Relaxed structures: amorphous SiO2/HfO2 with an oxide layer of 50% Eu and 50% Sr

Each slab has the added oxide between SiO2 below and HfO2 above. Learned potentials melted, quenched and relaxed it. DFT then relaxed only its middle, for up to 12 steps.

A slab (Eu4Hf24O106Si24Sr4), relaxed in r2SCAN:
162
Lattice="10.5 0 0 0 10.5 0 0 0 30" pbc="T T F"
O 4.485 0.013 5.115
O 4.401 7.62 5.178
O 4.502 2.638 5.662
Si 3.951 9.093 5.714
O 2.312 8.982 5.755
O 3.802 5.15 5.857
Si 5.057 1.201 6.112
O 6.688 1.162 6.277
O 2.048 3.235 6.49
Si 3.596 3.694 6.506
Si 4.222 6.594 6.459
O 0.42 6.954 6.892
Si 1.615 8.083 6.965
O 10.227 4.294 7.115
O 8.996 0.065 7.164
O 5.656 6.439 7.201
O 4.698 9.013 7.178
O 8.428 6.353 7.391
O 2.917 7.122 7.373
Si 7.608 0.792 7.593
O 4.47 0.941 7.63
Si 0.862 3.185 7.59
Si 9.959 5.845 7.631
O 0.477 1.61 7.773
O 0.916 9.347 7.766
Si 10.395 0.1 8.027
O 4.059 3.789 8.053
Si 6.963 6.134 8.093
Si 5.059 10.08 8.326
O 6.933 4.547 8.384
O 8.03 2.126 8.465
O 6.671 10.283 8.492
O 1.39 3.783 9.017
O 10.149 5.826 9.223
Si 7.24 3.272 9.297
O 6.95 7.186 9.287
Si 4.365 3.625 9.669
O 10.34 10.429 9.676
O 5.779 2.802 9.792
O 4.612 9.894 9.845
Si 0.765 4.941 9.993
O 2.019 5.889 10.142
O 4.459 5.104 10.379
O 4.122 7.548 10.398
O 8.138 3.696 10.551
Si 7.708 7.581 10.641
O 8.931 8.579 10.564
O 3.437 2.833 10.752
Si 3.378 6.226 10.914
Si 10.3 9.37 10.934
Si 4.899 8.803 11.007
O 0.997 8.292 11.27
O 10.427 4.55 11.358
O 8.193 6.245 11.373
O 6.473 8.343 11.403
Si 8.761 4.757 11.61
O 10.261 10.147 12.341
Si 3.652 2.75 12.396
O 2.767 6.609 12.386
O 4.516 9.297 12.45
Si 1.481 7.629 12.745
O 4.886 1.793 12.874
O 2.302 2.127 13.02
O 3.948 4.272 12.979
O 8.943 1.68 13.08
O 8.363 4.341 13.083
O 0.285 6.823 13.491
Si 9.355 0.208 13.57
Eu 6.991 2.492 13.653
Sr 0.173 3.276 13.669
Eu 3.222 0.098 13.759
Eu 6.256 8.402 13.836
O 2.075 8.719 13.771
O 8.047 9.783 13.806
O 5.423 6.3 14.247
Si 4.549 4.922 14.364
O 10.208 0.367 14.995
O 5.601 3.818 14.96
O 8.118 7.24 15.11
O 4.899 9.518 15.168
Hf 10.061 6.497 15.389
O 8.469 3.435 15.451
O 0.658 4.798 15.499
O 3.396 5.265 15.453
O 7.134 1.267 15.665
O 2.54 0.787 15.797
Eu 7.133 5.334 15.876
Sr 3.108 7.816 15.924
Sr 8.33 9.56 16.263
O 0.571 7.775 16.352
Si 8.057 2.31 16.509
Sr 4.888 1.044 16.688
Hf 0.864 0.958 16.759
Hf 2.127 4.514 16.837
O 9.012 5.754 17.196
O 9.241 1.494 17.351
O 1.299 2.764 17.457
O 7.219 2.943 17.765
O 6.214 5.458 17.829
O 3.743 3.558 17.942
O 1.727 5.933 17.986
O 2.477 8.467 18.142
O 9.59 8.788 18.18
O 1.559 0.445 18.48
Hf 0.717 7.598 18.524
O 7.144 0.026 18.648
O 4.019 0.962 18.919
Hf 5.419 4.17 19.088
Hf 8.281 5.636 19.067
Hf 2.506 2.335 19.193
Hf 8.309 1.855 19.305
O 7.295 7.335 19.333
O 4.808 9.047 19.255
Hf 8.287 9.109 19.585
Hf 2.818 9.671 19.654
O 10.03 6.317 19.909
O 9.488 3.193 20.041
O 6.406 2.215 20.059
O 4.345 5.66 20.066
Hf 5.645 0.271 20.2
O 6.994 4.66 20.239
O 9.181 0.327 20.335
O 1.703 3.971 20.262
O 1.104 8.779 20.339
Hf 5.309 7.434 20.391
O 4.156 3.126 20.712
O 1.63 1.411 20.822
O 6.669 9.158 21.033
O 9.222 8.318 21.241
O 3.98 0.191 21.256
O 3.716 8.126 21.426
Hf 0.326 3.045 21.583
Hf 3.05 4.743 21.643
Hf 10.461 6.623 21.987
Hf 10.346 10.002 21.985
Hf 5.726 2.978 22.082
O 6.29 6.833 22.056
O 6.519 0.951 22.159
O 1.974 6.322 22.304
Hf 2.878 1.231 22.539
O 10.067 4.655 22.585
Hf 7.74 8.274 22.62
O 10.026 1.488 22.681
O 2.125 3.159 22.711
O 4.759 4.783 22.813
O 1.592 10.286 22.842
O 7.547 3.362 22.877
O 0.506 8.197 23.09
Hf 2.597 8.355 23.094
O 8.682 9.953 23.238
O 8.803 6.696 23.326
O 4.594 1.973 23.363
Hf 5.633 0.038 23.776
Hf 8.316 1.612 23.797
Hf 5.401 6.496 23.836
O 3.714 10.087 23.794
O 6.199 8.566 23.946
Hf 8.44 4.739 24.011
O 3.647 7.227 24.338
O 6.786 5.497 24.81
O 9.038 3.083 24.916
O 6.873 0.919 24.966

A slab (Eu4Hf24O106Si24Sr4), relaxed in r2SCAN:
162
Lattice="10.5 0 0 0 10.5 0 0 0 29" pbc="T T F"
O 0.985 2.749 5.101
O 1.237 5.369 5.228
O 4.037 5.784 5.299
O 2.121 0.061 5.475
O 10.129 0.573 5.476
O 2.299 7.861 5.453
O 9.185 4.072 5.684
Si 1.067 1.28 5.811
Si 0.334 4.105 5.799
O 6.572 4.59 5.787
Si 2.515 6.272 5.776
O 6.233 7.219 5.847
O 8.583 8.67 5.781
O 7.373 2.01 5.863
Si 5.492 5.781 6.113
Si 7.741 3.559 6.315
O 6.373 9.893 6.32
Si 1.964 9.177 6.35
Si 9.562 9.841 6.389
Si 7.108 8.425 6.48
Si 7.122 0.737 6.878
O 0.416 9.106 6.9
O 8.574 0.166 7.406
O 1.441 1.63 7.379
O 0.587 4.054 7.399
O 2.531 6.176 7.394
O 5.068 5.57 7.673
O 2.905 9.26 7.676
O 3.155 3.699 7.944
O 7.752 3.458 7.971
O 7.347 8.009 8.039
O 6.284 1.317 8.135
Si 1.657 3.068 8.116
Si 3.575 5.255 8.228
Si 7.065 2.441 9.03
Si 2.833 9.277 9.285
Si 7.453 8.053 9.605
O 1.322 3.077 9.686
O 3.306 5.51 9.832
O 3.44 0.169 9.923
O 3.51 7.968 9.912
O 8.361 2.118 10.004
O 5.927 2.869 10.091
O 7.391 9.565 10.129
O 6.195 7.223 10.161
O 1.422 9.441 10.218
O 8.758 7.331 10.335
O 8.487 4.719 10.629
Si 3.302 6.72 10.95
Si 2.369 0.058 11.189
Si 8.651 3.204 11.194
Si 1.197 2.848 11.285
O 1.384 1.265 11.497
Si 8.593 6.096 11.463
Si 6.015 2.258 11.613
O 10.163 3.156 11.736
Si 7.235 9.85 11.744
O 6.36 0.697 11.794
Si 5.986 7.194 11.777
O 4.555 6.54 11.961
O 2.111 7.004 12.047
Eu 10.493 8.484 12.047
O 4.581 2.477 12.236
O 7.368 3.018 12.234
O 2.248 3.674 12.194
O 7.209 6.29 12.324
O 6.132 8.727 12.342
O 9.841 6.268 12.428
O 8.666 9.675 12.403
O 2.876 9.828 12.467
Si 3.512 3.253 13.23
Si 2.11 7.227 13.815
O 4.316 4.4 13.957
O 0.838 8.249 13.991
Eu 4.405 10.054 14.146
O 2.895 2.076 14.167
O 9.416 2.702 14.317
Eu 10.161 4.758 14.504
O 1.697 5.836 14.527
O 3.444 7.814 14.502
Sr 6.72 3.618 14.647
O 5.844 1.214 14.72
O 8.306 5.46 15.177
O 5.867 9.138 15.546
O 0.888 0.59 15.894
Hf 9.669 1.579 15.86
O 8.581 10.363 15.915
Sr 3.65 5.605 16.001
Hf 2.524 1.743 16.094
O 3.512 0.027 16.251
Hf 6.703 0.4 16.278
Sr 7.703 7.536 16.308
O 0.716 3.201 16.433
O 7.773 2.39 16.462
O 4.002 3.227 16.586
Sr 0.812 8.768 16.72
Eu 4.467 8.718 17.426
O 5.694 6.755 17.565
O 9.692 7.197 17.691
O 2.632 7.336 17.72
O 6.413 9.665 17.942
O 6.019 1.648 18.107
O 9.607 1.692 18.085
O 2.448 2.075 18.219
Hf 7.799 2.937 18.369
Hf 4.495 3.131 18.48
Hf 0.589 3.228 18.451
O 9.251 4.277 18.716
O 6.306 4.193 18.767
O 3.912 4.942 19.05
O 1.132 5.022 18.984
O 0.904 10.076 19.117
Hf 9.689 6.242 19.337
O 4.17 10.044 19.314
Hf 5.878 6.095 19.406
Hf 2.528 6.426 19.476
Hf 6.214 0.244 19.604
Hf 9.644 0.41 19.697
Hf 2.547 0.623 19.666
O 8.037 9.858 19.826
O 7.754 6.749 19.883
O 7.799 1.874 20.058
O 0.738 2.008 20.124
O 4.217 2.001 20.127
O 0.774 7.291 20.121
O 4.347 7.292 20.065
O 2.537 0.755 21.711
O 6.046 0.759 21.709
O 9.547 0.758 21.705
O 2.535 6.007 21.713
O 6.044 6.012 21.709
O 9.541 6.012 21.716
O 2.539 3.28 21.911
O 6.042 3.283 21.901
O 9.54 3.286 21.903
O 2.55 8.533 21.908
O 6.049 8.536 21.9
O 9.552 8.533 21.908
Hf 0.788 2.165 22.194
Hf 4.292 2.168 22.197
Hf 7.794 2.168 22.19
Hf 0.798 7.416 22.201
Hf 4.298 7.419 22.195
Hf 7.798 7.419 22.196
Hf 2.54 4.751 23.297
Hf 6.043 4.753 23.291
Hf 9.541 4.752 23.296
Hf 2.55 10.001 23.297
Hf 6.051 10.001 23.291
Hf 9.551 10.004 23.292
O 0.793 0.79 23.666
O 4.295 0.792 23.665
O 7.803 0.792 23.66
O 0.786 3.599 23.723
O 4.294 3.603 23.721
O 7.79 3.602 23.719
O 0.792 6.04 23.673
O 4.291 6.043 23.663
O 7.789 6.044 23.668
O 0.803 8.848 23.729
O 4.305 8.851 23.723
O 7.798 8.852 23.721

A slab (Eu4Hf24O106Si24Sr4), relaxed in r2SCAN:
162
Lattice="10.5 0 0 0 10.5 0 0 0 29" pbc="T T F"
O 5.09 1.649 5.178
O 2.459 2.173 5.194
O 3.092 10.142 5.161
O 7.808 2.2 5.443
O 2.63 7.328 5.468
Si 3.602 1.123 5.663
O 6.095 4.151 5.705
O 10.441 2.784 5.758
O 9.418 0.23 5.921
Si 6.279 2.517 5.895
O 2.141 4.635 5.851
O 0.182 6.115 5.913
Si 3.26 8.761 6.011
Si 1.507 3.139 6.09
Si 9.194 1.832 6.219
Si 1.749 6.162 6.244
O 4.846 8.746 6.234
O 8.343 5.433 6.35
O 9.32 8.074 6.478
Si 6.777 5.261 6.695
O 6.265 6.781 6.65
Si 9.443 6.507 6.849
O 7.219 9.412 6.773
Si 8.832 9.543 6.874
Si 6.088 8.315 7.14
O 3.617 1.126 7.294
O 6.202 2.205 7.494
O 2.619 8.9 7.489
O 1.699 2.822 7.685
O 8.988 1.961 7.844
O 1.749 6.509 7.851
O 6.53 4.688 8.195
Si 3.077 2.262 8.321
O 4.138 3.494 8.421
O 9.324 9.931 8.373
O 9.465 6.393 8.481
Si 5.746 3.326 8.572
Si 2.61 7.685 8.563
O 5.972 8.357 8.773
O 3.969 6.852 8.877
Si 8.915 0.853 9.032
O 7.41 0.677 9.592
Si 0.023 6.934 9.702
O 1.382 7.95 9.655
O 2.978 1.74 9.842
Si 5.25 7.322 9.773
O 6.2 2.889 10.074
O 9.869 1.29 10.27
O 0.512 5.579 10.389
O 6.393 6.288 10.35
O 9.428 7.728 10.61
Si 6.618 1.424 10.81
O 1.44 3.303 11.225
Sr 7.888 4.458 11.281
O 4.804 7.725 11.318
Si 2.686 2.276 11.372
O 5.528 0.634 11.569
Si 9.281 1.063 11.787
O 7.885 1.958 11.812
Si 0.77 4.689 11.758
Si 6.146 6.924 11.925
Si 8.816 8.422 11.924
O 8.832 10.021 11.854
O 2.237 0.916 12.189
O 7.238 8.089 12.174
O 3.79 2.946 12.342
O 9.854 4.455 12.437
O 1.843 5.45 12.726
O 6.308 5.718 12.916
O 10.29 1.365 12.972
O 9.542 7.923 13.245
Si 1.267 0.896 13.524
Sr 4.538 0.734 13.73
Eu 1.109 7.257 13.965
O 1.451 9.929 14.143
Eu 3.021 4.027 14.203
O 1.729 2.079 14.555
Eu 8.356 8.79 15.117
Sr 6.672 4.952 15.272
O 4.284 5.383 15.324
O 0.532 5.542 15.329
O 6.414 10.277 15.294
O 4.494 2.645 15.397
O 9.144 0.308 15.479
O 2.742 7.652 15.461
O 8.016 3.015 15.621
O 10.405 8.199 15.678
Sr 10.494 3.141 16.023
O 3.744 0.128 16.218
Hf 7.643 1.255 16.219
O 8.233 6.706 16.329
O 5.693 7.693 16.325
Eu 1.715 9.482 16.419
Hf 3.965 6.69 16.679
Hf 10.192 6.536 16.825
Hf 3.589 2.084 17
Hf 5.321 9.598 16.955
O 2.359 3.667 17.093
O 7.727 9.312 17.534
O 5.901 1.009 17.556
O 1.552 1.065 17.644
O 6.236 5.35 17.669
O 1.043 7.759 17.812
O 3.523 8.557 17.794
O 0.192 4.909 17.994
O 8.637 1.291 18.07
Hf 7.172 7.125 18.142
O 3.724 5.654 18.623
O 4.411 2.878 18.745
Si 8.284 10.329 18.708
O 9.111 7.174 18.798
O 5.725 8.399 18.814
Hf 1.865 4.605 18.875
O 9.753 9.916 19.3
Hf 0.726 0.987 19.387
Hf 5.511 4.705 19.374
Hf 5.657 1.421 19.514
Hf 0.224 8.005 19.538
O 4.24 10.497 19.603
Hf 3.999 8.634 19.71
O 1.51 2.85 19.862
O 7.147 10.418 19.872
O 6.68 3.095 19.978
O 6.696 6.267 19.966
O 1.566 6.502 20.012
O 1.676 9.801 19.951
O 0.293 1.24 21.588
O 5.543 1.235 21.6
O 0.288 4.736 21.589
O 5.538 4.73 21.602
O 0.291 8.238 21.59
O 5.54 8.226 21.602
O 2.822 1.235 21.784
O 8.071 1.233 21.794
O 2.818 4.739 21.786
O 8.065 4.73 21.802
O 2.82 8.237 21.786
O 8.069 8.232 21.797
Hf 1.705 2.986 22.068
Hf 6.954 2.98 22.089
Hf 1.704 6.487 22.07
Hf 6.954 6.481 22.088
Hf 1.705 9.987 22.07
Hf 6.957 9.982 22.084
Hf 4.288 1.233 23.181
Hf 9.546 1.234 23.179
Hf 4.287 4.734 23.183
Hf 9.546 4.731 23.181
Hf 4.287 8.233 23.183
Hf 9.544 8.233 23.18
O 0.341 2.986 23.546
O 0.34 6.484 23.547
O 0.339 9.989 23.545
O 3.142 2.986 23.597
O 5.584 2.98 23.561
O 8.399 2.98 23.614
O 3.141 6.487 23.602
O 5.585 6.479 23.561
O 8.4 6.484 23.61
O 3.141 9.985 23.605
O 5.583 9.983 23.551
O 8.398 9.985 23.61

A slab (Eu4Hf24O106Si24Sr4), relaxed in r2SCAN:
162
Lattice="10.5 0 0 0 10.5 0 0 0 29" pbc="T T F"
O 4.387 8.602 5.166
O 2.157 7.042 5.306
O 7.006 9.18 5.331
O 1.742 9.541 5.384
O 4.971 0.527 5.576
O 9.665 8.575 5.593
Si 2.89 8.423 5.741
Si 5.517 9.542 5.883
O 5.868 2.868 6.021
O 2.182 4.626 6.045
O 10.315 5.756 5.986
O 10.125 0.453 6.114
O 7.888 6.806 6.09
O 8.047 4.34 6.19
Si 8.16 8.385 6.165
Si 0.329 9.527 6.204
O 3.144 2.26 6.329
Si 1.388 6 6.283
Si 4.702 1.822 6.487
O 0.4 2.81 6.504
Si 8.85 5.644 6.654
Si 1.938 3.24 6.808
Si 7.188 3.207 6.912
Si 9.874 1.693 7.085
O 8.286 2.009 7.068
O 3.113 8.473 7.358
O 5.635 9.435 7.496
O 0.643 9.047 7.741
O 1.496 6.551 7.815
O 8.072 8.752 7.759
O 4.987 1.571 8.08
O 8.966 5.626 8.278
Si 1.843 8.073 8.283
O 1.97 3.516 8.393
O 6.578 3.609 8.382
O 10.328 1.296 8.57
Si 6.776 9.222 8.623
Si 5.387 2.81 9.115
O 4.335 4.103 9.165
O 7 0.021 9.52
O 6.242 8.046 9.616
Si 2.808 3.871 9.74
O 2.308 8.301 9.755
Si 9.114 5.633 9.874
Si 10.373 1.035 10.219
O 10.45 6.481 10.23
O 2.419 5.378 10.353
O 5.741 2.47 10.623
O 9.185 4.183 10.599
O 7.825 6.295 10.633
O 0.743 10.193 10.663
O 2.977 2.742 10.843
O 8.927 0.846 10.933
O 0.402 2.355 11.02
Si 7.043 7.68 10.97
Si 7.554 0.018 11.06
Si 1.843 9.054 11.1
Si 1.217 6.105 11.203
O 8.076 8.907 11.315
Sr 5.376 4.902 11.469
Si 10.2 3.618 11.767
O 3.11 9.699 11.828
O 1.498 7.594 11.927
Eu 4.329 1.387 12.085
O 0.672 4.888 12.144
O 6.473 0.296 12.182
O 6.115 7.391 12.239
O 3.808 5.961 13.095
O 9.486 3.206 13.157
O 4.576 3.437 13.342
Eu 4.105 8.21 13.31
Sr 7.963 8.362 13.936
O 4.252 0.282 14.041
Si 3.867 4.723 14.153
Si 9.693 3.354 14.791
O 2.454 4.317 14.824
O 2.68 8.457 14.94
O 10.315 4.835 15.159
O 5.459 8.561 15.32
Sr 5.799 2.77 15.405
O 4.938 5.062 15.351
O 10.435 2.097 15.457
O 8.226 3.544 15.563
O 8.047 6.738 15.567
O 7.816 9.923 15.722
Hf 3.728 10.255 15.801
O 1.744 10.29 16.316
Hf 1.53 4.971 16.448
Si 6.468 9.365 16.363
O 3.712 1.667 16.56
Hf 8.784 5.411 16.648
Hf 1.699 8.269 16.658
O 5.586 0.168 16.822
O 2.76 6.474 16.816
O 0.213 6.648 17.044
Sr 8.477 1.452 17.098
Eu 5.124 6.498 17.054
Eu 1.471 1.795 17.247
O 0.033 3.853 17.514
O 6.976 5.154 17.625
O 3.443 8.771 17.596
O 2.691 3.82 17.699
O 6.576 8.355 17.654
O 6.328 2.606 17.895
O 0.032 8.949 18.053
Hf 4.664 1.532 18.39
O 10.352 1.352 18.762
O 2.833 0.692 18.926
O 9.158 5.594 18.916
O 4.791 5.365 19.046
O 8.068 0.042 19.068
Hf 10.428 7.09 19.089
Hf 6.509 4.09 19.232
O 5.248 10.494 19.449
Hf 10.217 3.861 19.461
Hf 3.004 4.533 19.523
O 1.282 5.624 19.491
Hf 6.745 9.117 19.521
Hf 3.37 9.38 19.517
Hf 9.933 10.119 19.531
O 4.764 2.968 19.907
O 8.349 3.189 19.909
O 1.526 3.087 20.03
O 4.962 8.124 20.021
O 8.681 8.202 19.973
O 1.509 8.376 19.986
O 3.211 4.256 21.611
O 6.713 4.253 21.61
O 10.211 4.256 21.609
O 3.218 9.502 21.606
O 6.713 9.505 21.608
O 10.219 9.507 21.605
O 3.215 1.728 21.796
O 6.71 1.728 21.801
O 10.212 1.73 21.803
O 3.212 6.977 21.806
O 6.716 6.975 21.798
O 10.209 6.979 21.804
Hf 1.463 2.846 22.089
Hf 4.961 2.847 22.091
Hf 8.46 2.845 22.091
Hf 1.462 8.093 22.089
Hf 4.965 8.093 22.09
Hf 8.462 8.095 22.089
Hf 3.215 0.258 23.188
Hf 6.711 0.26 23.192
Hf 10.214 0.258 23.189
Hf 3.209 5.507 23.196
Hf 6.712 5.509 23.193
Hf 10.207 5.508 23.195
O 1.466 1.404 23.613
O 4.96 1.408 23.619
O 8.46 1.408 23.618
O 1.46 4.212 23.565
O 4.959 4.215 23.566
O 8.46 4.215 23.565
O 1.456 6.654 23.619
O 4.965 6.656 23.617
O 8.458 6.66 23.624
O 1.467 9.462 23.56
O 4.966 9.465 23.562
O 8.466 9.468 23.557

A slab (Eu4Hf24O106Si24Sr4), relaxed in r2SCAN:
162
Lattice="10.5 0 0 0 10.5 0 0 0 29" pbc="T T F"
O 1.002 2.716 5.235
O 2.104 0.169 5.298
O 2.278 7.878 5.257
O 9.487 4.816 5.352
O 1.642 5.239 5.364
O 3.65 2.209 5.5
O 10.461 9.365 5.559
Si 2.14 1.703 5.85
Si 0.465 4.179 5.777
Si 1.547 9.244 5.839
O 4.192 6.049 5.942
O 9.032 7.354 5.943
O 7.857 9.764 5.906
O 6.905 5.936 6
Si 2.596 6.413 5.962
O 5.622 3.816 6.099
Si 8.516 5.862 6.213
O 6.033 1.217 6.272
Si 4.952 2.414 6.448
Si 9.152 8.893 6.371
Si 5.515 5.344 6.615
Si 6.982 0.121 6.974
O 0.287 3.91 7.367
O 1.738 9.137 7.442
O 2.01 1.713 7.486
O 2.138 6.531 7.517
O 8.753 5.523 7.777
O 6.092 9.52 7.804
O 8.085 0.843 7.957
O 4.447 2.524 7.998
O 9.304 9.105 8.006
O 5.449 5.414 8.251
Si 2.284 7.912 8.339
O 3.814 0.083 8.366
Si 3.244 1.565 8.528
Si 9.769 4.477 8.467
O 3.886 8.082 8.588
Si 4.805 9.402 8.775
Si 8.926 10.338 8.97
O 8.798 3.337 9.179
O 10.486 5.323 9.625
O 10.223 0.501 9.717
O 1.499 7.535 9.715
Si 5.899 5.453 9.794
O 2.944 2.066 10.001
O 6.236 3.886 10.108
O 8.004 9.715 10.146
O 7.152 6.343 10.201
O 5.407 9.865 10.254
Si 7.659 3.153 10.37
O 7.169 1.586 10.593
Si 0.719 6.388 10.593
O 4.602 5.972 10.701
Si 6.801 0.018 10.875
O 1.768 9.835 10.935
Si 0.443 0.296 11.157
O 1.762 5.375 11.348
Si 2.754 1.972 11.563
O 8.319 3.769 11.714
O 10.237 7.046 11.691
O 1.127 1.732 11.76
Eu 8.16 6.181 12.116
Si 4.571 6.7 12.143
O 3.848 8.251 12.063
Si 2.882 9.579 12.113
O 3.506 0.65 12.231
O 3.124 3.308 12.382
O 9.988 10.465 12.384
O 6.798 10.307 12.472
Si 2.349 4.753 12.697
O 5.952 6.644 12.926
O 3.454 5.906 13.149
Sr 9.633 2.636 13.292
O 2.06 9.413 13.492
O 8.119 8.197 13.556
O 1.261 4.361 13.825
Si 7.179 9.53 13.852
Eu 10.263 8.892 13.973
O 8.814 5.082 14.145
Sr 2.305 1.169 14.639
O 5.811 9.104 14.623
Eu 3.025 7.734 14.839
O 0.959 7.044 14.86
O 8.145 10.415 14.852
Hf 10.421 5.29 15.277
Sr 6.922 6.879 15.394
O 4.386 1.486 15.638
O 0.178 10.348 15.67
O 10.065 3.306 15.852
O 4.413 6.702 16.12
Sr 7.424 3.527 16.212
O 2.905 9.617 16.193
O 9.247 6.416 16.422
O 5.031 4.067 16.5
Eu 5.182 10.095 16.522
Hf 8.83 10.317 16.97
O 2.006 1.928 17.098
O 7.525 8.745 17.066
O 7.485 1.319 17.241
Hf 3.988 2.586 17.247
Hf 1.409 10.339 17.422
O 0.883 5.174 17.503
O 6.762 5.518 17.575
Hf 0.109 2.963 17.805
Hf 4.772 5.763 17.762
O 10.478 8.863 17.756
O 10.237 1.031 17.989
Hf 10.172 6.956 18.093
O 5.158 8.34 18.124
O 5.036 1.269 18.235
O 8.87 3.832 18.39
O 3.587 4.202 18.535
O 3.287 6.713 19.023
Hf 7.081 8.404 19.049
O 2.524 9.774 18.976
O 8.162 10.15 19.056
Hf 6.803 1.235 19.186
O 8.539 6.872 19.183
Hf 7.556 4.984 19.321
Hf 1.974 5.055 19.318
O 0.906 3.368 19.642
Hf 3.824 8.518 19.604
O 6.454 3.223 19.687
O 0.727 6.58 19.788
O 6.01 6.577 19.791
O 5.779 9.966 19.854
O 2.116 1.404 21.395
O 7.363 1.4 21.383
O 2.119 4.902 21.401
O 7.366 4.907 21.385
O 2.116 8.397 21.394
O 7.364 8.399 21.389
O 4.836 1.392 21.583
O 10.091 1.402 21.584
O 4.841 4.895 21.592
O 10.092 4.899 21.589
O 4.839 8.393 21.589
O 10.091 8.4 21.583
Hf 5.952 3.144 21.866
Hf 0.709 3.151 21.883
Hf 0.71 6.65 21.88
Hf 5.958 6.645 21.877
Hf 0.707 10.149 21.874
Hf 5.953 10.145 21.872
Hf 3.372 1.392 22.979
Hf 8.619 1.399 22.968
Hf 3.375 4.892 22.985
Hf 8.619 4.899 22.971
Hf 3.372 8.391 22.98
Hf 8.622 8.399 22.971
O 7.327 3.151 23.334
O 2.08 10.149 23.346
O 7.328 10.155 23.341
O 2.08 3.144 23.358
O 4.523 3.139 23.402
O 9.767 3.148 23.404
O 4.523 6.641 23.407
O 2.08 6.651 23.357
O 7.329 6.65 23.35
O 9.769 6.651 23.398
O 4.523 10.142 23.405
O 9.769 10.149 23.397

A slab (Eu4Hf24O106Si24Sr4), relaxed in r2SCAN:
162
Lattice="10.5 0 0 0 10.5 0 0 0 29" pbc="T T F"
O 3.56 4.599 5.105
O 1.228 3.155 5.308
O 5.62 2.829 5.432
O 6.222 5.467 5.36
O 1.014 5.761 5.458
O 0.452 0.403 5.703
O 6.392 0.08 5.816
Si 5.069 4.354 5.752
Si 2.032 4.522 5.757
O 8.871 6.285 5.773
O 6.923 8.059 5.881
O 0.21 8.219 5.963
Si 7.275 6.494 6.114
Si 0.953 1.858 6.269
Si 10.4 6.647 6.26
Si 6.131 1.59 6.384
Si 10.399 9.663 6.636
Si 7.186 9.444 6.695
O 8.786 9.761 6.806
O 2.431 1.623 6.879
O 7.603 1.926 6.943
O 10.278 2.245 7.323
O 4.848 4.446 7.359
O 2.263 4.556 7.369
O 5.017 1.381 7.537
O 8.531 4.134 7.699
O 7.056 6.276 7.706
Si 8.781 2.547 7.831
O 0.083 6.417 7.87
Si 3.51 1.493 8.071
O 0.661 9.747 8.081
O 6.623 9.384 8.231
Si 3.548 4.322 8.328
Si 7.683 5.137 8.637
O 3.064 0.186 8.88
O 3.448 2.837 8.975
Si 1.414 10.491 9.317
O 8.654 2.09 9.364
Si 10.462 5.845 9.396
O 6.6 4.311 9.508
O 3.574 5.39 9.488
O 0.664 4.354 9.623
O 0.976 1.532 9.685
O 8.845 5.708 9.659
Si 6.577 8.949 9.762
O 5.447 7.941 10.159
O 0.665 6.911 10.409
O 8.112 8.734 10.383
Si 0.975 2.994 10.487
O 1.212 9.561 10.636
O 6.406 10.34 10.746
Si 8.807 2.158 10.966
Si 6.334 3.847 11.038
O 4.92 3.129 11.197
Eu 4.248 6.405 11.202
O 2.256 3.028 11.421
Si 1.268 8.054 11.418
O 8.929 0.643 11.481
O 10.143 2.928 11.469
Si 7.869 9.94 11.471
O 7.535 2.921 11.597
Sr 3.986 10.396 11.628
O 2.848 7.995 11.695
O 6.256 5.263 11.846
Si 3.645 3.234 12.291
O 3.622 4.761 12.804
O 0.51 7.892 12.851
O 7.734 9.48 12.98
O 3.834 1.932 13.195
O 8.414 5.725 13.277
Si 6.856 5.872 13.264
O 6.149 7.378 13.275
O 5.154 9.841 13.537
Si 6.428 8.93 13.854
Eu 9.893 4.324 14.26
O 6.155 5.153 14.532
Si 0.529 7.749 14.513
O 6.759 1.955 14.956
O 10.201 2.312 14.952
Sr 3.731 5.651 15.097
O 10.229 6.448 15.149
Eu 4.631 0.91 15.236
O 1.989 7.447 15.203
O 10.459 9.1 15.164
O 6.993 9.022 15.325
Sr 8.757 0.391 15.415
O 1.445 4.377 15.42
O 2.388 1.035 15.66
Hf 6.521 3.609 15.864
O 4.537 3.402 16.123
O 8.379 4.414 16.125
Sr 7.803 7.028 16.232
O 4.205 9.328 16.23
Hf 1.135 2.402 16.364
Eu 1.876 9.502 16.561
Hf 0.907 5.715 16.875
O 0.062 0.908 17.302
O 5.988 0.715 17.514
O 5.776 5.672 17.457
O 0.126 3.967 17.578
O 2.869 5.482 17.598
O 9.569 6.249 17.75
O 6.631 3.367 17.925
O 2.607 2.726 17.985
Hf 5.026 9.498 18.024
Hf 4.356 4.011 18.071
O 1.357 7.556 18.101
Hf 8.681 4.227 18.16
O 6.714 8.212 18.187
O 3.038 10.212 18.262
O 9.774 9.111 18.831
O 8.681 2.406 18.915
Hf 9.8 0.629 19.16
Hf 6.516 1.647 19.225
Hf 6.116 6.659 19.176
O 4.375 7.89 19.169
Hf 2.82 6.672 19.29
Hf 10.082 7.288 19.335
Hf 3.026 1.315 19.351
O 4.687 2.659 19.464
O 7.994 5.622 19.639
O 4.452 5.391 19.75
O 4.847 0.227 19.815
O 7.898 0.235 19.834
O 1.144 0.574 19.879
O 1.028 5.825 19.857
O 2.825 1.544 21.43
O 6.327 1.547 21.428
O 9.819 1.55 21.432
O 2.841 6.793 21.424
O 6.334 6.796 21.424
O 9.826 6.798 21.43
O 2.833 4.266 21.623
O 6.333 4.268 21.626
O 9.833 4.271 21.633
O 2.829 9.518 21.619
O 6.333 9.521 21.619
O 9.831 9.52 21.622
Hf 1.08 0.134 21.913
Hf 4.581 0.135 21.908
Hf 8.081 0.139 21.911
Hf 1.085 5.381 21.913
Hf 4.585 5.384 21.91
Hf 8.081 5.387 21.916
Hf 2.831 2.797 23.016
Hf 6.33 2.798 23.016
Hf 9.829 2.799 23.02
Hf 2.835 8.046 23.008
Hf 6.334 8.049 23.008
Hf 9.832 8.05 23.013
O 1.075 1.502 23.386
O 4.58 1.504 23.383
O 8.074 1.505 23.388
O 1.085 3.944 23.445
O 4.579 3.947 23.441
O 8.08 3.948 23.445
O 1.09 6.752 23.38
O 4.588 6.754 23.381
O 8.079 6.757 23.388
O 1.083 9.193 23.439
O 4.582 9.197 23.433
O 8.084 9.199 23.436
